Relaxed surfaces of CuAuSn (I4/mmm)

Miller indices refer to the conventional cell with roughly a = 4.2 Å, c = 13.0 Å. A slab's termination, or an adsorbate's site, needn't be the most stable one. Unless it was free, the lattice is the bulk crystal's, which may come from another functional.

A (001) slab (4 Au, 4 Cu and 4 Sn atoms), relaxed in RPBE:
12
Lattice="4.2053 0 0 0 4.2053 0 0 0 24.9527" pbc="T T F"
Sn 0 0 7.122
Au 2.103 2.103 7.486
Cu 2.103 0 9.186
Cu 0 2.103 9.186
Au 2.103 2.103 10.958
Sn 0 0 11.14
Sn 2.103 2.103 13.813
Au 0 0 13.995
Cu 2.103 0 15.767
Cu 0 2.103 15.767
Au 0 0 17.467
Sn 2.103 2.103 17.831

A (001) slab with H added as an adsorbate (16 Au, 16 Cu, 1 H and 16 Sn atoms), relaxed in RPBE with the first 24 atoms held:
49
Lattice="8.4105 0 0 0 8.4105 0 0 0 24.9527" pbc="T T F"
Sn 0 0 5.872
Sn 4.205 0 5.872
Sn 0 4.205 5.872
Sn 4.205 4.205 5.872
Au 2.103 2.103 6.236
Au 6.308 2.103 6.236
Au 2.103 6.308 6.236
Au 6.308 6.308 6.236
Cu 2.103 0 7.936
Cu 6.308 0 7.936
Cu 0 2.103 7.936
Cu 4.205 2.103 7.936
Cu 2.103 4.205 7.936
Cu 6.308 4.205 7.936
Cu 0 6.308 7.936
Cu 4.205 6.308 7.936
Au 2.103 2.103 9.708
Au 6.308 2.103 9.708
Au 2.103 6.308 9.708
Au 6.308 6.308 9.708
Sn 0 0 9.89
Sn 4.205 0 9.89
Sn 0 4.205 9.89
Sn 4.205 4.205 9.89
Sn 2.089 2.089 12.544
Sn 6.325 2.089 12.545
Sn 2.089 6.325 12.545
Sn 6.327 6.327 12.544
Au 0.003 0.003 12.687
Au 4.208 4.208 12.702
Au 4.208 0.002 12.8
Au 0.002 4.208 12.8
Cu 4.205 2.151 14.458
Cu 2.151 4.205 14.458
Cu 6.264 4.209 14.459
Cu 4.209 6.264 14.459
Cu 1.956 0.002 14.57
Cu 6.457 0.002 14.568
Cu 0.002 1.956 14.57
Cu 0.002 6.457 14.568
Au 4.206 0.002 16.062
Au 0.002 4.206 16.062
Au 4.206 4.206 16.237
Sn 2.132 2.132 16.572
Sn 6.281 2.133 16.57
Sn 2.133 6.281 16.57
Sn 6.279 6.279 16.57
Au 8.405 8.405 16.583
H 0.01 0.01 18.213

A (001) slab with H added as an adsorbate (16 Au, 16 Cu, 1 H and 16 Sn atoms), relaxed in RPBE with the first 24 atoms held:
49
Lattice="8.4105 0 0 0 8.4105 0 0 0 24.9527" pbc="T T F"
Sn 0 0 5.872
Sn 4.205 0 5.872
Sn 0 4.205 5.872
Sn 4.205 4.205 5.872
Au 2.103 2.103 6.236
Au 6.308 2.103 6.236
Au 2.103 6.308 6.236
Au 6.308 6.308 6.236
Cu 2.103 0 7.936
Cu 6.308 0 7.936
Cu 0 2.103 7.936
Cu 4.205 2.103 7.936
Cu 2.103 4.205 7.936
Cu 6.308 4.205 7.936
Cu 0 6.308 7.936
Cu 4.205 6.308 7.936
Au 2.103 2.103 9.708
Au 6.308 2.103 9.708
Au 2.103 6.308 9.708
Au 6.308 6.308 9.708
Sn 0 0 9.89
Sn 4.205 0 9.89
Sn 0 4.205 9.89
Sn 4.205 4.205 9.89
Sn 2.086 2.103 12.522
Sn 6.291 2.103 12.521
Sn 2.084 6.308 12.522
Sn 6.29 6.308 12.578
Au 0.004 0.021 12.747
Au 4.168 0.02 12.747
Au 0.004 4.185 12.747
Au 4.168 4.185 12.747
Cu 6.29 0.047 14.481
Cu 4.269 2.103 14.54
Cu 8.312 2.103 14.54
Cu 6.29 4.158 14.481
Cu 2.084 4.285 14.54
Cu 0.025 6.308 14.481
Cu 4.139 6.308 14.481
Cu 2.084 8.33 14.54
Au 4.199 4.218 16.19
Au 8.378 4.219 16.191
Au 4.199 8.398 16.19
Au 8.378 8.397 16.191
Sn 2.084 2.103 16.454
Sn 6.288 6.308 16.495
Sn 6.289 2.103 16.672
Sn 2.082 6.308 16.672
H 2.089 2.103 18.209

A (001) slab (16 Au, 16 Cu and 16 Sn atoms), relaxed in RPBE with the first 24 atoms held:
48
Lattice="8.4105 0 0 0 8.4105 0 0 0 24.9527" pbc="T T F"
Sn 0 0 5.872
Sn 4.205 0 5.872
Sn 0 4.205 5.872
Sn 4.205 4.205 5.872
Au 2.103 2.103 6.236
Au 6.308 2.103 6.236
Au 2.103 6.308 6.236
Au 6.308 6.308 6.236
Cu 2.103 0 7.936
Cu 6.308 0 7.936
Cu 0 2.103 7.936
Cu 4.205 2.103 7.936
Cu 2.103 4.205 7.936
Cu 6.308 4.205 7.936
Cu 0 6.308 7.936
Cu 4.205 6.308 7.936
Au 2.103 2.103 9.708
Au 6.308 2.103 9.708
Au 2.103 6.308 9.708
Au 6.308 6.308 9.708
Sn 0 0 9.89
Sn 4.205 0 9.89
Sn 0 4.205 9.89
Sn 4.205 4.205 9.89
Sn 2.106 2.106 12.547
Sn 6.307 2.106 12.547
Sn 2.106 6.307 12.547
Sn 6.308 6.308 12.547
Au 0.002 0.002 12.722
Au 4.207 4.207 12.737
Au 4.207 0.002 12.751
Au 0.002 4.207 12.751
Cu 2.084 0.002 14.506
Cu 6.33 0.002 14.507
Cu 0.002 2.084 14.506
Cu 4.207 2.115 14.508
Cu 2.115 4.207 14.508
Cu 6.299 4.207 14.508
Cu 0.002 6.33 14.507
Cu 4.207 6.299 14.508
Au 0.002 0.002 16.239
Au 4.207 0.002 16.179
Au 0.002 4.207 16.179
Au 4.207 4.207 16.214
Sn 2.104 2.104 16.605
Sn 6.31 2.104 16.605
Sn 2.104 6.31 16.605
Sn 6.31 6.31 16.605

A (001) slab with Cl added as an adsorbate (16 Au, 1 Cl, 16 Cu and 16 Sn atoms), relaxed in RPBE with the first 24 atoms held:
49
Lattice="8.4105 0 0 0 8.4105 0 0 0 24.9527" pbc="T T F"
Sn 0 0 5.872
Sn 4.205 0 5.872
Sn 0 4.205 5.872
Sn 4.205 4.205 5.872
Au 2.103 2.103 6.236
Au 6.308 2.103 6.236
Au 2.103 6.308 6.236
Au 6.308 6.308 6.236
Cu 2.103 0 7.936
Cu 6.308 0 7.936
Cu 0 2.103 7.936
Cu 4.205 2.103 7.936
Cu 2.103 4.205 7.936
Cu 6.308 4.205 7.936
Cu 0 6.308 7.936
Cu 4.205 6.308 7.936
Au 2.103 2.103 9.708
Au 6.308 2.103 9.708
Au 2.103 6.308 9.708
Au 6.308 6.308 9.708
Sn 0 0 9.89
Sn 4.205 0 9.89
Sn 0 4.205 9.89
Sn 4.205 4.205 9.89
Sn 6.307 2.093 12.489
Sn 2.093 6.307 12.489
Sn 2.099 2.099 12.567
Sn 6.299 6.299 12.57
Au 0.011 0.011 12.747
Au 4.173 0.011 12.752
Au 0.011 4.173 12.752
Au 4.172 4.172 12.755
Cu 6.297 0.02 14.495
Cu 4.4 2.087 14.518
Cu 8.245 2.088 14.518
Cu 6.296 4.169 14.498
Cu 2.087 4.4 14.518
Cu 0.02 6.297 14.495
Cu 4.169 6.296 14.498
Cu 2.088 8.245 14.518
Au 0 0 16.181
Au 4.178 0.002 16.178
Au 0.002 4.178 16.178
Au 4.175 4.175 16.175
Sn 6.298 6.298 16.521
Sn 2.099 2.099 16.576
Sn 6.305 2.092 16.721
Sn 2.092 6.305 16.721
Cl 2.085 2.085 19.034

A (001) slab with Cl added as an adsorbate (16 Au, 1 Cl, 16 Cu and 16 Sn atoms), relaxed in RPBE with the first 24 atoms held:
49
Lattice="8.4105 0 0 0 8.4105 0 0 0 24.9527" pbc="T T F"
Sn 0 0 5.872
Sn 4.205 0 5.872
Sn 0 4.205 5.872
Sn 4.205 4.205 5.872
Au 2.103 2.103 6.236
Au 6.308 2.103 6.236
Au 2.103 6.308 6.236
Au 6.308 6.308 6.236
Cu 2.103 0 7.936
Cu 6.308 0 7.936
Cu 0 2.103 7.936
Cu 4.205 2.103 7.936
Cu 2.103 4.205 7.936
Cu 6.308 4.205 7.936
Cu 0 6.308 7.936
Cu 4.205 6.308 7.936
Au 2.103 2.103 9.708
Au 6.308 2.103 9.708
Au 2.103 6.308 9.708
Au 6.308 6.308 9.708
Sn 0 0 9.89
Sn 4.205 0 9.89
Sn 0 4.205 9.89
Sn 4.205 4.205 9.89
Sn 2.08 2.081 12.547
Sn 6.331 2.081 12.547
Sn 2.101 6.256 12.525
Sn 6.31 6.256 12.525
Au 4.205 0.008 12.717
Au 0 4.209 12.721
Au 0 0.013 12.786
Au 4.205 4.186 12.777
Cu 4.205 2.093 14.468
Cu 0 6.285 14.511
Cu 4.205 6.319 14.471
Cu 2.134 8.274 14.464
Cu 6.277 8.274 14.464
Cu 0 2.256 14.584
Cu 2.046 4.116 14.559
Cu 6.365 4.116 14.559
Au 0 0.069 16.095
Au 4.205 0.032 16.198
Au 4.205 4.212 16.164
Au 0 4.418 16.333
Sn 2.168 6.358 16.615
Sn 6.243 6.358 16.615
Sn 2.106 2.065 16.658
Sn 6.305 2.065 16.658
Cl 0 3.29 18.687

A (001) slab with Au2Sn2 beyond the crystal's formula (4 Au, 2 Cu and 4 Sn atoms), relaxed in r2SCAN:
10
Lattice="4.1091 0 0 0 4.1091 0 0 0 23.7493" pbc="T T F"
Au 0 0 7.166
Sn 2.055 2.055 7.383
Sn 0 0 9.913
Au 2.055 2.055 10.153
Cu 2.055 0 11.875
Cu 0 2.055 11.875
Au 2.055 2.055 13.597
Sn 0 0 13.836
Sn 2.055 2.055 16.367
Au 0 0 16.584

A (001) slab with Au2Sn6 beyond the crystal's formula (6 Au, 4 Cu and 10 Sn atoms), relaxed in r2SCAN:
20
Lattice="5.8112 0 0 0 5.8112 0 0 0 23.7493" pbc="T T F"
Sn 0 0 6.727
Au 2.906 2.906 7.336
Sn 2.906 0 7.453
Sn 0 2.906 7.453
Sn 0 0 9.704
Sn 2.906 2.906 10.069
Au 2.906 0 10.203
Au 0 2.906 10.203
Cu 1.315 1.315 11.875
Cu 4.496 1.315 11.875
Cu 1.315 4.496 11.875
Cu 4.496 4.496 11.875
Au 2.906 0 13.546
Au 0 2.906 13.546
Sn 2.906 2.906 13.68
Sn 0 0 14.045
Sn 2.906 0 16.296
Sn 0 2.906 16.296
Au 2.906 2.906 16.413
Sn 0 0 17.022

A (001) slab with Au2Sn8 beyond the crystal's formula (8 Au, 6 Cu and 14 Sn atoms), relaxed in r2SCAN:
28
Lattice="4.1091 0 0 0 8.2182 0 0 0 27.1186" pbc="T T F"
Sn 2.055 4.493 6.447
Sn 2.055 7.834 6.447
Sn 0 2.055 6.539
Cu 0 6.164 7.213
Au 0 0.062 8.758
Au 0 4.048 8.758
Sn 2.055 2.055 9.165
Sn 2.055 6.164 9.174
Sn 0 0.015 11.55
Sn 0 4.094 11.55
Au 2.055 2.055 11.925
Au 2.055 6.164 11.887
Cu 0 2.055 13.559
Cu 2.055 4.137 13.559
Cu 0 6.164 13.559
Cu 2.055 8.191 13.559
Au 2.055 2.055 15.194
Au 2.055 6.164 15.231
Sn 0 0.015 15.569
Sn 0 4.094 15.569
Sn 2.055 6.164 17.945
Sn 2.055 2.055 17.954
Au 0 0.062 18.361
Au 0 4.048 18.361
Cu 0 6.164 19.906
Sn 0 2.055 20.58
Sn 2.055 4.493 20.672
Sn 2.055 7.834 20.672

A (001) slab with Cu2Sn4 beyond the crystal's formula (6 Au, 8 Cu and 10 Sn atoms), relaxed in r2SCAN:
24
Lattice="4.1091 0 0 0 8.2182 0 0 0 24.6766" pbc="T T F"
Sn 0 7.962 6.872
Sn 0 4.32 7.04
Sn 2.055 2.021 7.115
Au 2.055 6.16 7.597
Cu 0 1.985 9
Cu 2.055 0.101 9.073
Cu 2.055 3.987 9.077
Cu 0 6.263 9.222
Au 2.055 2.052 10.827
Au 2.055 6.155 10.855
Sn 0 4.096 11.035
Sn 0 0.023 11.09
Sn 2.055 2.032 13.586
Sn 2.055 6.177 13.642
Au 0 0.002 13.849
Au 0 4.118 13.821
Cu 2.055 4.01 15.455
Cu 0 1.953 15.604
Cu 0 6.286 15.6
Cu 2.055 0.069 15.677
Au 0 4.113 17.08
Sn 0 0.034 17.562
Sn 2.055 5.953 17.637
Sn 2.055 2.311 17.804

A (001) slab (4 Au, 4 Cu and 4 Sn atoms), relaxed in r2SCAN:
12
Lattice="4.1091 0 0 0 4.1091 0 0 0 24.6766" pbc="T T F"
Sn 0 0 7.108
Au 2.055 2.055 7.456
Cu 2.055 0 9.124
Cu 0 2.055 9.124
Au 2.055 2.055 10.864
Sn 0 0 11.02
Sn 2.055 2.055 13.656
Au 0 0 13.813
Cu 2.055 0 15.553
Cu 0 2.055 15.553
Au 0 0 17.221
Sn 2.055 2.055 17.568
